Relaxed surfaces of NiGeSe (Pca21)

Miller indices refer to the conventional cell with roughly a = 5.8 Å, b = 5.8 Å, c = 5.8 Å. A slab's termination, or an adsorbate's site, needn't be the most stable one. Unless it was free, the lattice is the bulk crystal's, which may come from another functional.

A (010) slab (8 Ge, 8 Ni and 8 Se atoms), relaxed in r2SCAN:
24
Lattice="5.7739 0 0 0 5.7935 0 0 0 24.103" pbc="T T F"
Se 4.845 0.734 7.008
Se 1.958 2.163 7.008
Ni 2.796 0.064 7.823
Ni 5.683 2.833 7.823
Ge 3.494 3.619 8.345
Ge 0.607 5.072 8.345
Ge 3.762 0.75 9.875
Ge 0.875 2.147 9.875
Ni 2.987 2.906 10.59
Ni 0.1 5.784 10.59
Se 5.177 3.602 11.255
Se 2.29 5.089 11.255
Se 5.177 0.705 12.848
Se 2.29 2.192 12.848
Ni 2.987 0.009 13.513
Ni 0.1 2.887 13.513
Ge 3.762 3.647 14.228
Ge 0.875 5.043 14.228
Ge 3.494 0.722 15.758
Ge 0.607 2.175 15.758
Ni 2.796 2.961 16.28
Ni 5.683 5.729 16.28
Se 4.845 3.631 17.095
Se 1.958 5.06 17.095

A (100) slab (8 Ge, 8 Ni and 8 Se atoms), relaxed in r2SCAN:
24
Lattice="5.7739 0 0 0 5.8311 0 0 0 24.1076" pbc="T T F"
Se 2.096 3.592 6.93
Ge 0.889 0.5 7.479
Ni 2.829 1.529 7.851
Ni 0.018 4.297 7.873
Se 5.002 2.163 8.139
Ge 3.529 5.1 8.348
Se 2.166 2.238 9.972
Ge 0.767 5.198 10.01
Ni 5.759 1.517 10.594
Ni 2.878 4.405 10.635
Ge 3.592 0.741 11.31
Se 5.047 3.703 11.259
Ge 0.705 0.741 12.797
Se 2.16 3.703 12.849
Ni 2.872 1.517 13.514
Ni 5.765 4.405 13.473
Se 5.053 2.238 14.136
Ge 3.654 5.198 14.097
Ge 0.642 5.1 15.76
Se 2.115 2.163 15.969
Ni 2.905 4.297 16.234
Ni 5.716 1.529 16.257
Ge 3.775 0.5 16.629
Se 4.982 3.592 17.177

A (201) slab (16 Ge, 16 Ni and 16 Se atoms), relaxed in r2SCAN with the first 24 atoms held:
48
Lattice="5.8311 0 0 0 12.9196 0 0 0 23.3996" pbc="T T F"
Ni 1.458 1.279 9.579
Ni 4.374 7.738 9.579
Ge 5.123 1.589 10.553
Ge 0.708 4.814 10.563
Ge 0.708 8.049 10.553
Ge 5.123 11.274 10.563
Ni 4.374 3.847 10.897
Ni 1.458 10.307 10.897
Se 2.146 2.907 11.204
Se 3.685 6.123 11.231
Se 3.685 9.367 11.204
Se 2.146 12.583 11.231
Ni 1.458 6.439 12.168
Ni 4.374 12.899 12.168
Ge 0.708 0.29 13.143
Ge 5.123 6.75 13.143
Ge 5.123 3.515 13.152
Ge 0.708 9.975 13.152
Ni 1.458 2.548 13.486
Ni 4.374 9.008 13.486
Se 3.685 1.608 13.793
Se 2.146 4.824 13.82
Se 2.146 8.068 13.793
Se 3.685 11.284 13.82
Se 3.101 0.908 7.829
Se 2.73 7.368 7.829
Ge 1.314 2.935 7.892
Ge 4.517 9.395 7.892
Ni 5.06 2.011 8.316
Ge 5.785 6.178 8.335
Ni 0.771 8.471 8.316
Ge 0.046 12.638 8.335
Se 4.125 4.176 8.434
Ni 1.969 5.05 8.381
Se 1.706 10.636 8.434
Ni 3.862 11.51 8.381
Ni 4.359 5.183 14.75
Ni 1.472 11.643 14.75
Ge 0.608 1.899 15.536
Ge 5.223 8.359 15.536
Ge 0.612 5.621 15.616
Ge 5.22 12.081 15.616
Ni 4.28 1.171 15.957
Ni 1.551 7.631 15.957
Se 2.182 0.407 16.615
Se 3.649 6.867 16.615
Se 5.168 3.686 16.673
Se 0.663 10.146 16.673
